Relaxed structures from a DFT study of CH3OH adsorbed on Si-terminated C49-TiSi2(021) (axes a < c < b)

They can include metastable forms and reference structures, such as a clean host or a free molecule. Learned potentials proposed many of the starting structures, and made any amorphous part.

A slab (CH4OSi60Ti30), relaxed in rev-vdW-DF2 with the first 50 atoms held:
96
Lattice="11.7086 0 0 -1.6479 11.592 0 0 0 25" pbc="T T F"
Si 1.822 2.099 6
Si 10.859 4.418 6
Si 8.188 6.736 6
Si 5.517 9.055 6
Si 2.845 11.373 6
Si 8.806 2.053 6.371
Si 6.135 4.371 6.371
Si 3.464 6.689 6.371
Si 0.793 9.008 6.371
Si 9.83 11.326 6.371
Ti 7.108 0.096 7.026
Ti 4.437 2.414 7.026
Ti 1.766 4.732 7.026
Ti -0.906 7.051 7.026
Ti 8.132 9.369 7.026
Ti 11.299 2.226 7.299
Ti 8.627 4.544 7.299
Ti 5.956 6.863 7.299
Ti 3.285 9.181 7.299
Ti 0.614 11.499 7.299
Si 9.6 0.269 7.954
Si 6.929 2.587 7.954
Si 4.258 4.906 7.954
Si 1.586 7.224 7.954
Si -1.085 9.543 7.954
Si 4.876 0.222 8.325
Si 2.205 2.541 8.325
Si -0.466 4.859 8.325
Si 8.571 7.177 8.325
Si 5.9 9.496 8.325
Si 0.732 0.844 9.162
Si 9.77 3.162 9.162
Si 7.098 5.481 9.162
Si 4.427 7.799 9.162
Si 1.756 10.117 9.162
Si 7.717 0.797 9.533
Si 5.045 3.115 9.533
Si 2.374 5.434 9.533
Si -0.297 7.752 9.533
Si 8.74 10.07 9.533
Ti 3.347 1.158 10.188
Ti 0.676 3.477 10.188
Ti 9.713 5.795 10.188
Ti 7.042 8.114 10.188
Ti 4.371 10.432 10.188
Ti 10.209 0.97 10.46
Ti 7.538 3.289 10.46
Ti 4.866 5.607 10.46
Ti 2.195 7.926 10.46
Ti -0.476 10.244 10.46
Si 5.843 1.336 11.14
Si 3.172 3.655 11.137
Si 0.502 5.977 11.138
Si 9.541 8.294 11.137
Si 6.868 10.61 11.137
Si 1.147 1.322 11.516
Si 10.185 3.64 11.515
Si 7.514 5.959 11.515
Si 4.842 8.277 11.515
Si 2.167 10.592 11.511
Si 8.713 1.946 12.327
Si 6.043 4.263 12.326
Si 3.37 6.58 12.326
Si 0.691 8.891 12.297
Si 9.736 11.219 12.327
Si 3.92 1.82 12.819
Si 1.254 4.145 12.82
Si 10.29 6.461 12.816
Si 7.62 8.78 12.821
Si 4.946 11.092 12.818
Ti 11.251 2.172 13.339
Ti 8.58 4.489 13.334
Ti 5.91 6.806 13.337
Ti 3.231 9.123 13.318
Ti 0.564 11.437 13.322
Ti 6.46 2.047 13.613
Ti 3.789 4.364 13.613
Ti 1.113 6.709 13.62
Ti 10.174 9.002 13.618
Ti 7.483 11.321 13.615
Si 4.786 0.118 14.363
Si 2.114 2.443 14.366
Si -0.544 4.771 14.37
Si 8.492 7.085 14.368
Si 5.812 9.393 14.368
Si 8.885 2.147 14.642
Si 6.218 4.461 14.641
Si 3.547 6.786 14.639
Si 9.916 11.418 14.644
Si 0.853 9.089 14.669
H 2.025 10.456 16.378
O 1.367 9.739 16.57
H 2.893 8.44 17.228
C 1.9 8.795 17.54
H 1.197 7.955 17.568
H 1.947 9.288 18.519

A slab (CH4OSi60Ti30), relaxed in rev-vdW-DF2 with the first 50 atoms held:
96
Lattice="11.7086 0 0 -1.6479 11.592 0 0 0 25" pbc="T T F"
Si 1.822 2.099 6
Si 10.859 4.418 6
Si 8.188 6.736 6
Si 5.517 9.055 6
Si 2.845 11.373 6
Si 8.806 2.053 6.371
Si 6.135 4.371 6.371
Si 3.464 6.689 6.371
Si 0.793 9.008 6.371
Si 9.83 11.326 6.371
Ti 7.108 0.096 7.026
Ti 4.437 2.414 7.026
Ti 1.766 4.732 7.026
Ti -0.906 7.051 7.026
Ti 8.132 9.369 7.026
Ti 11.299 2.226 7.299
Ti 8.627 4.544 7.299
Ti 5.956 6.863 7.299
Ti 3.285 9.181 7.299
Ti 0.614 11.499 7.299
Si 9.6 0.269 7.954
Si 6.929 2.587 7.954
Si 4.258 4.906 7.954
Si 1.586 7.224 7.954
Si -1.085 9.543 7.954
Si 4.876 0.222 8.325
Si 2.205 2.541 8.325
Si -0.466 4.859 8.325
Si 8.571 7.177 8.325
Si 5.9 9.496 8.325
Si 0.732 0.844 9.162
Si 9.77 3.162 9.162
Si 7.098 5.481 9.162
Si 4.427 7.799 9.162
Si 1.756 10.117 9.162
Si 7.717 0.797 9.533
Si 5.045 3.115 9.533
Si 2.374 5.434 9.533
Si -0.297 7.752 9.533
Si 8.74 10.07 9.533
Ti 3.347 1.158 10.188
Ti 0.676 3.477 10.188
Ti 9.713 5.795 10.188
Ti 7.042 8.114 10.188
Ti 4.371 10.432 10.188
Ti 10.209 0.97 10.46
Ti 7.538 3.289 10.46
Ti 4.866 5.607 10.46
Ti 2.195 7.926 10.46
Ti -0.476 10.244 10.46
Si 5.845 1.335 11.134
Si 3.171 3.658 11.136
Si 9.541 8.293 11.136
Si 6.865 10.61 11.135
Si 0.506 5.976 11.169
Si 1.147 1.324 11.501
Si 10.178 3.633 11.509
Si 7.514 5.96 11.502
Si 4.83 8.27 11.511
Si 2.165 10.583 11.509
Si 8.706 1.937 12.319
Si 6.042 4.265 12.321
Si 3.344 6.578 12.334
Si 0.699 8.873 12.332
Si 9.737 11.219 12.319
Si 3.93 1.829 12.808
Si 1.264 4.14 12.84
Si 10.291 6.472 12.828
Si 7.626 8.783 12.815
Si 4.946 11.095 12.814
Ti 11.251 2.151 13.314
Ti 8.561 4.487 13.316
Ti 5.926 6.808 13.316
Ti 3.232 9.124 13.345
Ti 0.562 11.465 13.307
Ti 6.459 2.049 13.611
Ti 3.8 4.371 13.616
Ti 10.165 9.014 13.618
Ti 7.485 11.32 13.611
Ti 1.113 6.673 13.782
Si -0.659 4.645 14.262
Si 4.79 0.132 14.367
Si 2.141 2.433 14.372
Si 8.49 7.091 14.376
Si 5.821 9.396 14.367
Si 8.885 2.142 14.633
Si 6.221 4.468 14.638
Si 3.619 6.809 14.63
Si 0.886 9.194 14.627
Si 9.913 11.426 14.635
O 0.837 6.62 16.106
H -0.112 6.834 16.216
H 0.676 4.627 16.772
H 2.274 5.42 16.938
C 1.192 5.565 17.032
H 0.938 5.879 18.053

A slab (CH4OSi60Ti30), relaxed in rev-vdW-DF2 with the first 50 atoms held:
96
Lattice="11.7086 0 0 -1.6479 11.592 0 0 0 25" pbc="T T F"
Si 1.822 2.099 6
Si 10.859 4.418 6
Si 8.188 6.736 6
Si 5.517 9.055 6
Si 2.845 11.373 6
Si 8.806 2.053 6.371
Si 6.135 4.371 6.371
Si 3.464 6.689 6.371
Si 0.793 9.008 6.371
Si 9.83 11.326 6.371
Ti 7.108 0.096 7.026
Ti 4.437 2.414 7.026
Ti 1.766 4.732 7.026
Ti -0.906 7.051 7.026
Ti 8.132 9.369 7.026
Ti 11.299 2.226 7.299
Ti 8.627 4.544 7.299
Ti 5.956 6.863 7.299
Ti 3.285 9.181 7.299
Ti 0.614 11.499 7.299
Si 9.6 0.269 7.954
Si 6.929 2.587 7.954
Si 4.258 4.906 7.954
Si 1.586 7.224 7.954
Si -1.085 9.543 7.954
Si 4.876 0.222 8.325
Si 2.205 2.541 8.325
Si -0.466 4.859 8.325
Si 8.571 7.177 8.325
Si 5.9 9.496 8.325
Si 0.732 0.844 9.162
Si 9.77 3.162 9.162
Si 7.098 5.481 9.162
Si 4.427 7.799 9.162
Si 1.756 10.117 9.162
Si 7.717 0.797 9.533
Si 5.045 3.115 9.533
Si 2.374 5.434 9.533
Si -0.297 7.752 9.533
Si 8.74 10.07 9.533
Ti 3.347 1.158 10.188
Ti 0.676 3.477 10.188
Ti 9.713 5.795 10.188
Ti 7.042 8.114 10.188
Ti 4.371 10.432 10.188
Ti 10.209 0.97 10.46
Ti 7.538 3.289 10.46
Ti 4.866 5.607 10.46
Ti 2.195 7.926 10.46
Ti -0.476 10.244 10.46
Si 5.843 1.339 11.136
Si 0.504 5.974 11.136
Si 9.537 8.291 11.135
Si 6.868 10.608 11.134
Si 3.178 3.658 11.169
Si 1.141 1.315 11.509
Si 10.185 3.641 11.502
Si 7.502 5.952 11.511
Si 4.836 8.264 11.509
Si 2.17 10.598 11.501
Si 8.713 1.946 12.321
Si 6.015 4.259 12.333
Si 3.371 6.555 12.332
Si 0.7 8.9 12.319
Si 9.73 11.21 12.319
Si 3.935 1.821 12.841
Si 1.254 4.153 12.829
Si 10.297 6.464 12.815
Si 7.617 8.776 12.814
Si 4.954 11.103 12.807
Ti 11.232 2.169 13.316
Ti 8.597 4.489 13.317
Ti 5.903 6.806 13.345
Ti 3.233 9.146 13.307
Ti 0.566 11.425 13.314
Ti 6.471 2.053 13.616
Ti 1.127 6.696 13.618
Ti 10.156 9.002 13.611
Ti 7.483 11.322 13.611
Ti 3.785 4.355 13.781
Si 2.012 2.325 14.263
Si 4.812 0.114 14.372
Si -0.548 4.772 14.376
Si 8.492 7.078 14.367
Si 5.814 9.405 14.367
Si 8.892 2.149 14.637
Si 6.29 4.491 14.63
Si 3.557 6.874 14.628
Si 0.876 9.107 14.635
Si 9.908 11.415 14.633
O 3.501 4.301 16.107
H 2.543 4.478 16.205
H 3.42 2.292 16.743
H 4.97 3.163 16.97
C 3.879 3.252 17.031
H 3.577 3.537 18.048

A slab (CH4OSi60Ti30), relaxed in rev-vdW-DF2 with the first 50 atoms held:
96
Lattice="11.7086 0 0 -1.6479 11.592 0 0 0 25" pbc="T T F"
Si 1.822 2.099 6
Si 10.859 4.418 6
Si 8.188 6.736 6
Si 5.517 9.055 6
Si 2.845 11.373 6
Si 8.806 2.053 6.371
Si 6.135 4.371 6.371
Si 3.464 6.689 6.371
Si 0.793 9.008 6.371
Si 9.83 11.326 6.371
Ti 7.108 0.096 7.026
Ti 4.437 2.414 7.026
Ti 1.766 4.732 7.026
Ti -0.906 7.051 7.026
Ti 8.132 9.369 7.026
Ti 11.299 2.226 7.299
Ti 8.627 4.544 7.299
Ti 5.956 6.863 7.299
Ti 3.285 9.181 7.299
Ti 0.614 11.499 7.299
Si 9.6 0.269 7.954
Si 6.929 2.587 7.954
Si 4.258 4.906 7.954
Si 1.586 7.224 7.954
Si -1.085 9.543 7.954
Si 4.876 0.222 8.325
Si 2.205 2.541 8.325
Si -0.466 4.859 8.325
Si 8.571 7.177 8.325
Si 5.9 9.496 8.325
Si 0.732 0.844 9.162
Si 9.77 3.162 9.162
Si 7.098 5.481 9.162
Si 4.427 7.799 9.162
Si 1.756 10.117 9.162
Si 7.717 0.797 9.533
Si 5.045 3.115 9.533
Si 2.374 5.434 9.533
Si -0.297 7.752 9.533
Si 8.74 10.07 9.533
Ti 3.347 1.158 10.188
Ti 0.676 3.477 10.188
Ti 9.713 5.795 10.188
Ti 7.042 8.114 10.188
Ti 4.371 10.432 10.188
Ti 10.209 0.97 10.46
Ti 7.538 3.289 10.46
Ti 4.866 5.607 10.46
Ti 2.195 7.926 10.46
Ti -0.476 10.244 10.46
Si 5.845 1.335 11.134
Si 3.172 3.658 11.135
Si 9.54 8.293 11.136
Si 6.864 10.611 11.134
Si 0.504 5.976 11.172
Si 1.147 1.326 11.498
Si 10.179 3.634 11.511
Si 7.514 5.96 11.502
Si 4.832 8.271 11.509
Si 2.165 10.581 11.508
Si 8.706 1.937 12.319
Si 6.042 4.265 12.32
Si 3.343 6.579 12.333
Si 0.7 8.871 12.345
Si 9.738 11.22 12.318
Si 3.933 1.83 12.807
Si 1.27 4.141 12.834
Si 10.286 6.475 12.835
Si 7.624 8.785 12.808
Si 4.946 11.096 12.815
Ti 11.253 2.149 13.312
Ti 8.561 4.488 13.319
Ti 5.925 6.808 13.311
Ti 3.241 9.124 13.341
Ti 0.562 11.475 13.301
Ti 6.46 2.05 13.611
Ti 3.802 4.372 13.615
Ti 10.157 9.019 13.616
Ti 7.485 11.319 13.61
Ti 1.1 6.673 13.788
Si -0.653 4.628 14.246
Si 4.788 0.13 14.368
Si 2.141 2.432 14.366
Si 8.476 7.102 14.376
Si 5.821 9.396 14.365
Si 8.884 2.137 14.634
Si 6.22 4.47 14.637
Si 3.617 6.804 14.629
Si 0.898 9.236 14.634
Si 9.914 11.427 14.635
O 0.731 6.536 16.044
H 0.76 7.451 16.394
H 1.157 4.604 16.585
C 1.255 5.607 17.02
H 2.318 5.81 17.217
H 0.664 5.676 17.944

A slab (CH4OSi60Ti30), relaxed in rev-vdW-DF2 with the first 50 atoms held:
96
Lattice="11.7086 0 0 -1.6479 11.592 0 0 0 25" pbc="T T F"
Si 1.822 2.099 6
Si 10.859 4.418 6
Si 8.188 6.736 6
Si 5.517 9.055 6
Si 2.845 11.373 6
Si 8.806 2.053 6.371
Si 6.135 4.371 6.371
Si 3.464 6.689 6.371
Si 0.793 9.008 6.371
Si 9.83 11.326 6.371
Ti 7.108 0.096 7.026
Ti 4.437 2.414 7.026
Ti 1.766 4.732 7.026
Ti -0.906 7.051 7.026
Ti 8.132 9.369 7.026
Ti 11.299 2.226 7.299
Ti 8.627 4.544 7.299
Ti 5.956 6.863 7.299
Ti 3.285 9.181 7.299
Ti 0.614 11.499 7.299
Si 9.6 0.269 7.954
Si 6.929 2.587 7.954
Si 4.258 4.906 7.954
Si 1.586 7.224 7.954
Si -1.085 9.543 7.954
Si 4.876 0.222 8.325
Si 2.205 2.541 8.325
Si -0.466 4.859 8.325
Si 8.571 7.177 8.325
Si 5.9 9.496 8.325
Si 0.732 0.844 9.162
Si 9.77 3.162 9.162
Si 7.098 5.481 9.162
Si 4.427 7.799 9.162
Si 1.756 10.117 9.162
Si 7.717 0.797 9.533
Si 5.045 3.115 9.533
Si 2.374 5.434 9.533
Si -0.297 7.752 9.533
Si 8.74 10.07 9.533
Ti 3.347 1.158 10.188
Ti 0.676 3.477 10.188
Ti 9.713 5.795 10.188
Ti 7.042 8.114 10.188
Ti 4.371 10.432 10.188
Ti 10.209 0.97 10.46
Ti 7.538 3.289 10.46
Ti 4.866 5.607 10.46
Ti 2.195 7.926 10.46
Ti -0.476 10.244 10.46
Si 5.844 1.338 11.135
Si 3.182 3.656 11.129
Si 9.537 8.302 11.127
Si 6.867 10.611 11.134
Si 0.491 5.96 11.151
Si 1.15 1.316 11.507
Si 10.169 3.622 11.49
Si 7.508 5.961 11.509
Si 4.845 8.283 11.515
Si 2.176 10.599 11.515
Si 8.716 1.947 12.341
Si 6.043 4.265 12.326
Si 3.378 6.587 12.32
Si 0.704 8.91 12.32
Si 9.739 11.221 12.326
Si 3.932 1.825 12.812
Si 1.309 4.132 12.816
Si 10.27 6.527 12.802
Si 7.62 8.785 12.81
Si 4.954 11.105 12.806
Ti 11.262 2.177 13.319
Ti 8.588 4.505 13.323
Ti 5.912 6.813 13.337
Ti 3.247 9.137 13.342
Ti 0.572 11.447 13.336
Ti 6.467 2.05 13.606
Ti 3.803 4.366 13.611
Ti 1.127 6.699 13.579
Ti 10.154 9.018 13.614
Ti 7.486 11.323 13.604
Si -0.579 4.745 14.225
Si 4.804 0.133 14.365
Si 2.131 2.426 14.369
Si 8.477 7.092 14.372
Si 5.822 9.411 14.363
Si 6.236 4.47 14.644
Si 3.541 6.791 14.633
Si 0.883 9.099 14.635
Si 9.916 11.439 14.645
Si 8.9 2.153 14.661
O 11.034 4.499 16.204
H 10.655 3.593 16.321
H 1.271 4.016 16.867
H 0.807 5.754 16.874
C 0.469 4.734 17.088
H 0.119 4.651 18.124
